Relaxed surfaces of LiAl5Te2Sb4 (C2)

Miller indices refer to the conventional cell with roughly a = 18.4 Å, b = 6.1 Å, c = 12.4 Å, beta = 90.1°. A slab's termination, or an adsorbate's site, needn't be the most stable one. Unless it was free, the lattice is the bulk crystal's, which may come from another functional.

A (302) slab (50 Al, 10 Li, 40 Sb and 20 Te atoms), relaxed in r2SCAN+rVV10:
120
Lattice="6.1453 0 0 0 52.3916 0 0 0 23.2108" pbc="T T F"
Sb 4.317 4.5 6.763
Te 4.258 22.103 6.775
Sb 4.585 43.831 6.918
Sb 4.687 48.192 6.933
Sb 4.649 30.555 6.976
Sb 4.746 0.167 7.061
Sb 4.571 8.767 7.101
Sb 4.711 13.066 7.055
Sb 4.676 26.328 7.052
Te 4.685 34.829 7.082
Te 4.53 39.619 7.144
Te 4.689 17.36 7.198
Li 3.291 37.193 7.252
Li 3.204 19.707 7.418
Al 3.39 2.338 7.74
Al 3.386 46.025 7.702
Al 3.209 6.592 7.798
Al 3.335 24.199 7.753
Al 3.408 32.69 7.79
Al 3.222 41.771 7.838
Al 3.47 50.365 7.78
Al 3.371 10.952 7.882
Al 3.446 15.189 7.879
Al 3.342 28.438 7.858
Li 5.799 21.863 9.022
Li 5.773 4.417 9.162
Sb 1.407 37.247 9.154
Al 5.937 30.636 9.341
Al 6.027 39.404 9.298
Al 5.908 43.785 9.251
Al 5.981 48.159 9.28
Al 6.009 0.084 9.404
Al 5.948 8.839 9.375
Al 5.949 13.128 9.447
Te 1.338 19.686 9.359
Sb 1.344 32.838 9.409
Al 6.028 35.097 9.355
Sb 1.344 45.965 9.363
Sb 1.419 50.313 9.434
Te 1.421 2.292 9.537
Te 1.219 6.609 9.473
Sb 1.378 15.305 9.499
Al 6.027 17.516 9.471
Te 1.285 24.105 9.458
Al 5.813 26.322 9.487
Sb 1.31 28.452 9.528
Sb 1.28 41.634 9.54
Sb 1.374 10.973 9.582
Sb 4.446 21.929 11.424
Al 2.845 37.183 11.384
Al 2.884 19.768 11.522
Al 2.943 32.829 11.549
Sb 4.456 35.031 11.521
Te 4.47 39.361 11.541
Al 2.967 45.972 11.475
Li 2.949 6.515 11.562
Sb 4.447 17.554 11.623
Al 2.926 24.088 11.605
Sb 4.447 30.621 11.587
Li 2.949 41.66 11.649
Te 4.526 43.875 11.556
Sb 4.54 48.122 11.555
Al 2.973 50.284 11.605
Sb 4.54 0.054 11.655
Al 2.967 2.203 11.736
Te 4.526 4.3 11.655
Te 4.47 8.814 11.67
Sb 4.456 13.144 11.69
Al 2.943 15.346 11.662
Al 2.884 28.407 11.689
Al 2.845 10.992 11.826
Sb 4.446 26.247 11.786
Sb 1.374 37.202 13.628
Sb 1.28 6.542 13.671
Sb 1.31 19.724 13.682
Al 5.813 21.854 13.724
Al 6.027 30.659 13.739
Sb 1.378 32.871 13.712
Te 1.219 41.566 13.738
Te 1.421 45.883 13.674
Sb 1.344 2.211 13.847
Sb 1.344 15.337 13.802
Te 1.285 24.07 13.753
Al 5.949 35.047 13.764
Al 5.948 39.336 13.836
Al 6.009 48.091 13.807
Sb 1.419 50.254 13.777
Al 5.981 0.016 13.931
Al 6.027 8.772 13.912
Al 6.028 13.078 13.856
Al 5.937 17.539 13.87
Te 1.338 28.489 13.852
Al 5.908 4.39 13.96
Li 5.773 43.758 14.049
Sb 1.407 10.929 14.057
Li 5.799 26.312 14.189
Al 3.446 32.986 15.332
Al 3.371 37.224 15.329
Al 3.222 6.405 15.373
Al 3.408 15.485 15.421
Al 3.342 19.737 15.353
Al 3.209 41.583 15.413
Al 3.47 50.202 15.431
Al 3.386 2.15 15.509
Al 3.335 23.976 15.458
Al 3.39 45.837 15.471
Li 3.204 28.469 15.793
Li 3.291 10.982 15.959
Te 4.689 30.816 16.013
Te 4.53 8.557 16.067
Te 4.685 13.346 16.129
Sb 4.571 39.408 16.109
Sb 4.649 17.621 16.235
Sb 4.676 21.847 16.159
Sb 4.711 35.11 16.156
Sb 4.746 48.008 16.15
Sb 4.585 4.344 16.293
Sb 4.687 52.375 16.278
Te 4.258 26.072 16.435
Sb 4.317 43.675 16.447

A (201) slab (40 Al, 8 Li, 32 Sb and 16 Te atoms), relaxed in r2SCAN+rVV10 with the first 42 atoms held:
96
Lattice="12.2906 0 0 -3.0726 15.4499 0 0 0 29.041" pbc="T T F"
Al -0.072 4.293 11.408
Al 6.073 4.293 11.408
Sb 1.443 6.473 11.76
Sb 7.588 6.473 11.76
Al -0.068 8.648 12.038
Al 6.078 8.648 12.038
Sb 1.448 10.805 12.374
Sb 7.593 10.805 12.374
Al -0.144 12.935 12.608
Al 6.001 12.935 12.608
Te 1.493 15.092 12.976
Te 7.639 15.092 12.976
Li 3.08 1.866 13.373
Li 9.225 1.866 13.373
Te 4.557 4.091 13.574
Te 10.703 4.091 13.574
Al 3.043 6.216 13.867
Al 9.189 6.216 13.867
Sb -1.584 8.348 14.206
Sb 4.561 8.348 14.206
Al 2.989 10.485 14.521
Al 9.134 10.485 14.521
Sb -1.584 12.621 14.835
Sb 4.561 12.621 14.835
Al 3.043 14.753 15.174
Al 9.189 14.753 15.174
Te 1.485 1.428 15.467
Te 7.63 1.428 15.467
Li 0.007 3.654 15.668
Li 6.153 3.654 15.668
Te 1.493 5.877 16.065
Te 7.639 5.877 16.065
Al -0.144 8.034 16.433
Al 6.001 8.034 16.433
Sb 1.448 10.165 16.667
Sb 7.593 10.165 16.667
Al -0.068 12.322 17.003
Al 6.078 12.322 17.003
Sb 1.443 14.496 17.282
Sb 7.588 14.496 17.282
Al 3 1.226 17.633
Al 9.146 1.226 17.633
Sb 1.758 6.951 7.235
Sb 6.938 6.314 7.666
Te 7.833 10.939 7.885
Te 1.621 11.185 7.936
Al 1.01 4.523 8.083
Al 0.406 8.909 8.3
Al 6.43 8.812 8.401
Li 0.264 13.577 8.411
Te 4.461 0.638 8.518
Li 6.459 13.297 8.49
Te 10.85 0.292 8.611
Al 2.849 2.754 8.995
Sb 10.757 4.555 9.134
Sb 4.782 4.91 9.195
Al 9.003 6.6 9.519
Al 9.499 2.268 9.562
Al 3.025 6.867 9.61
Sb -1.702 8.813 9.887
Sb 4.419 9.078 10.024
Al 9.17 11.087 10.21
Al 2.957 11.285 10.225
Sb -1.566 13.255 10.37
Sb 4.524 13.393 10.369
Al 5.975 0.051 10.652
Al -3.014 15.441 10.788
Sb 7.539 2.102 11.247
Sb 1.515 2.18 11.273
Sb 4.612 3.306 17.769
Sb 10.591 3.447 17.798
Al 3.144 5.472 18.247
Al 9.038 5.521 18.395
Sb 4.618 7.623 18.67
Sb 10.63 7.669 18.675
Al 2.979 9.688 18.804
Al 9.147 9.875 18.845
Sb 4.419 11.904 19.015
Sb -1.706 12.143 19.156
Al 3.024 14.115 19.434
Al 0.266 3.229 19.467
Al 9.003 14.357 19.521
Sb 7.858 0.619 19.852
Sb 1.536 0.954 19.905
Al 5.934 2.783 20.066
Te 1.641 5.183 20.42
Te 7.526 4.924 20.529
Li 0.245 7.541 20.553
Li 6.484 7.51 20.641
Al 6.426 12.14 20.649
Al 0.409 12.086 20.733
Al 4.077 1.025 20.964
Te 1.65 9.823 21.099
Te 7.805 9.998 21.162
Sb 6.94 14.642 21.377
Sb 1.752 14.043 21.805

A (012) slab (50 Al, 10 Li, 40 Sb and 20 Te atoms), relaxed in r2SCAN+rVV10 with the first 24 atoms held:
120
Lattice="17.4398 0 0 0.0388 18.432 0 0 0 23.1434" pbc="T T F"
Al 8.782 0.064 11.5
Te 2.135 4.564 11.514
Sb 10.937 4.598 11.537
Sb 6.512 10.828 11.529
Al 17.41 12.277 11.545
Sb 15.326 16.891 11.546
Al 0.121 18.35 11.52
Te 6.619 4.633 11.637
Sb 15.315 4.6 11.555
Li 4.359 6.054 11.637
Al 8.771 6.136 11.638
Al 13.122 6.118 11.575
Al 0.036 6.182 11.562
Te 2.186 10.716 11.564
Sb 10.959 10.739 11.553
Sb 15.27 10.734 11.562
Al 8.767 12.232 11.56
Al 13.113 12.295 11.553
Li 4.332 12.36 11.597
Sb 2.27 16.802 11.633
Te 6.595 16.914 11.6
Sb 10.957 16.896 11.595
Al 4.339 18.423 11.644
Al 13.149 18.423 11.553
Sb 6.602 16.933 6.668
Te 6.343 4.697 6.75
Sb 15.31 4.385 6.928
Sb 10.986 10.344 6.867
Sb 15.323 10.54 6.931
Sb 15.307 16.647 6.92
Sb 2.238 16.75 6.913
Sb 2.202 4.408 6.968
Sb 2.165 10.587 6.964
Te 11.033 4.424 7.138
Te 6.451 10.711 7.216
Te 10.919 16.737 7.24
Li 8.661 5.884 7.309
Li 8.886 11.967 7.462
Al 4.459 18.026 7.639
Al 4.322 5.846 7.686
Al 13.05 11.635 7.665
Al 17.44 11.839 7.745
Al 0.046 17.971 7.7
Al 0.033 5.659 7.751
Al 13.21 5.671 7.794
Al 13.228 17.95 7.813
Al 8.6 18.107 7.758
Al 4.236 11.855 7.883
Li 6.485 3.402 9.128
Li 6.635 15.511 9.117
Al 10.908 9.323 9.249
Al 2.129 3.131 9.287
Al 15.288 3.129 9.295
Al 2.231 9.208 9.273
Al 15.267 9.264 9.285
Sb 13.148 13.766 9.322
Al 15.293 15.369 9.307
Al 2.215 15.499 9.287
Sb 17.427 1.545 9.413
Te 4.372 1.579 9.433
Sb 13.107 1.575 9.413
Sb 8.601 1.674 9.401
Al 10.871 3.022 9.362
Te 8.733 7.669 9.397
Sb 13.07 7.706 9.438
Sb 17.445 7.718 9.373
Al 6.514 9.247 9.424
Te 8.771 13.83 9.42
Sb 0.069 13.88 9.406
Te 4.386 13.958 9.363
Sb 4.381 7.698 9.518
Al 10.953 15.242 9.505
Sb 4.322 1.748 13.635
Sb 13.084 1.53 13.72
Te 0.069 1.593 13.694
Sb 8.786 1.551 13.724
Al 15.239 3.059 13.722
Sb 8.778 7.738 13.745
Sb 13.16 7.697 13.73
Te 4.429 7.777 13.731
Al 15.435 9.146 13.723
Te 0.035 13.771 13.726
Sb 8.79 13.893 13.689
Sb 13.138 13.852 13.728
Al 15.368 15.328 13.721
Al 6.617 3.108 13.819
Al 10.929 3.129 13.805
Sb 0.119 7.586 13.826
Al 10.973 9.264 13.809
Al 6.642 9.371 13.754
Te 4.455 13.934 13.857
Al 6.615 15.424 13.91
Al 10.969 15.418 13.853
Li 2.206 3.428 14.044
Al 2.138 9.308 13.954
Li 2.203 15.406 14.02
Al 13.02 5.634 15.337
Al 13.027 11.766 15.332
Al 17.474 17.998 15.349
Al 4.548 18.204 15.295
Al 8.783 5.689 15.384
Al 4.487 11.772 15.356
Al 8.768 11.853 15.358
Al 13.164 17.919 15.383
Al 8.817 17.985 15.426
Al 4.497 5.805 15.485
Li 17.42 11.966 15.714
Li 0.098 5.903 15.919
Te 15.19 4.349 15.997
Te 15.153 10.482 16.002
Sb 2.311 10.682 16.13
Sb 15.381 16.621 16.097
Sb 6.632 4.432 16.161
Sb 10.916 4.365 16.195
Sb 6.663 10.544 16.162
Sb 10.903 10.548 16.18
Sb 10.988 16.687 16.222
Sb 6.59 16.78 16.213
Te 2.297 17.159 16.257
Te 2.45 4.738 16.418

A (310) slab (30 Al, 6 Li, 24 Sb and 12 Te atoms), relaxed in r2SCAN+rVV10 with the first 24 atoms held:
72
Lattice="12.3729 0 0 0.0273 13.0348 0 0 0 25.2627" pbc="T T F"
Li 12.354 0.062 11.524
Sb 7.759 2.106 11.51
Te 1.647 2.159 11.516
Al 6.22 4.285 11.54
Te 1.595 6.505 11.527
Sb 7.751 6.457 11.511
Al 6.214 8.629 11.517
Sb 7.741 10.821 11.549
Sb 1.505 10.89 11.485
Al 6.207 12.998 11.517
Li 0.046 4.292 11.639
Al 0.027 8.72 11.608
Al 3.106 10.812 13.595
Al 3.101 2.088 13.731
Al 9.222 2.15 13.729
Sb 4.641 4.278 13.684
Te 10.753 4.284 13.737
Al 3.178 6.497 13.727
Al 9.299 6.499 13.665
Sb 4.687 8.662 13.709
Al 9.321 10.708 13.699
Sb 4.676 12.969 13.689
Te 10.833 12.985 13.738
Sb 10.923 8.598 13.778
Sb 7.86 2.106 6.899
Sb 7.953 6.484 6.931
Sb 1.737 6.471 6.958
Sb 7.953 10.78 6.966
Te 1.965 10.854 6.954
Te 1.679 2.162 7.209
Li 0.356 8.784 7.347
Li 0.325 12.871 7.472
Al 6.667 4.309 7.722
Al 6.644 8.619 7.731
Al 6.658 12.967 7.726
Al 0.488 4.404 7.812
Al 9.232 2.122 9.199
Al 3.067 6.483 9.167
Al 3.156 2.125 9.34
Al 9.271 6.397 9.26
Al 3.01 10.776 9.262
Al 9.21 10.832 9.309
Sb 10.822 4.249 9.434
Sb 4.64 4.323 9.413
Sb 4.619 8.643 9.401
Te 10.84 8.643 9.386
Sb 4.623 12.932 9.392
Te 10.755 12.967 9.374
Sb 1.435 2.23 15.815
Sb 7.65 6.461 15.792
Te 1.537 10.791 15.84
Sb 7.708 10.801 15.846
Al 0.027 0.018 15.945
Sb 7.652 2.122 15.88
Te 1.59 6.478 15.854
Al 6.119 12.966 15.95
Al 6.069 4.296 15.957
Al 6.115 8.648 15.968
Li 12.201 4.385 16.058
Li 12.298 8.596 16.133
Al 3.494 2.089 17.414
Al 3.634 6.428 17.448
Al 9.676 2.07 17.532
Al 9.68 10.848 17.547
Al 3.636 10.861 17.452
Al 9.522 6.461 17.576
Sb 4.8 4.234 18.309
Sb 4.793 8.648 18.297
Sb 4.843 13.011 18.317
Sb 11.1 12.964 18.3
Te 10.687 4.317 18.479
Te 10.701 8.604 18.489
